Relaxed point defects in ZrNbC2 (R-3m)

Each is one defect in a periodic cell, named by the atoms that it adds and removes. Nearby atoms may have rearranged, and its site needn't be the most stable one. Unless it was free, the lattice is the bulk crystal's, which may come from another functional.

One interstitial O atom (C32Nb16OZr16), relaxed in r2SCAN with the lattice free:
65
Lattice="-6.5092 -3.7581 -5.3339 0 -7.5161 5.3339 -6.5092 3.7581 5.3339" pbc="T T T"
C -4.877 -2.818 -3.96
Nb -8.135 -4.699 -2.612
C -6.541 -3.779 -1.395
Zr -8.135 -8.427 -0.015
Zr -6.503 -5.642 0.01
Zr -11.364 -2.836 -0.015
Zr -8.135 -2.814 0.01
Zr -4.907 -2.836 -0.015
O -1.626 -0.941 0.711
C -9.766 -7.505 1.394
C -6.505 -7.505 1.394
C -3.255 -7.517 1.378
C -11.38 -4.709 1.394
C -8.135 -4.699 1.393
C -4.891 -4.709 1.394
C -1.626 -4.704 1.373
C -9.75 -1.885 1.394
C -6.521 -1.885 1.394
C -8.135 0.936 1.378
C -4.885 0.94 1.373
C -8.135 -10.087 1.466
C -12.801 -2.006 1.466
C -3.47 -2.006 1.466
Nb -9.732 -9.37 2.647
Nb -6.538 -9.37 2.647
Nb -12.979 -3.747 2.647
Nb -3.292 -3.747 2.647
Nb -11.382 -0.981 2.647
Nb -4.889 -0.981 2.647
Nb -8.135 -6.554 2.671
Nb -4.879 -6.58 2.664
Nb -9.741 -3.772 2.671
Nb -6.53 -3.772 2.671
Nb -8.135 -0.939 2.664
C -8.135 -8.44 3.943
C -4.881 -8.437 3.94
C -9.76 -5.637 3.937
C -6.511 -5.637 3.937
C -3.272 -5.649 3.94
C -11.375 -2.829 3.943
C -8.135 -2.824 3.937
C -4.896 -2.829 3.943
C -1.626 -2.782 3.939
C -9.745 -0.013 3.94
C -6.526 -0.013 3.94
C -3.22 -0.021 3.939
Zr -12.984 -7.499 5.319
Zr -9.755 -7.514 5.328
Zr -6.516 -7.514 5.328
Zr -3.287 -7.499 5.319
Zr -11.382 -4.695 5.328
Zr -8.135 -4.699 5.319
Zr -4.889 -4.695 5.328
Zr -9.763 -1.89 5.328
Zr -6.508 -1.89 5.328
Zr -3.259 -1.884 5.344
Zr -8.135 0.899 5.319
C -6.507 -3.759 6.712
Nb -9.746 -5.629 7.985
Nb -6.525 -5.629 7.985
Nb -8.135 -2.84 7.985
Nb -4.883 -2.822 7.998
C -8.135 -4.699 9.05
C -4.88 -4.678 9.274
C -6.49 -1.891 9.274
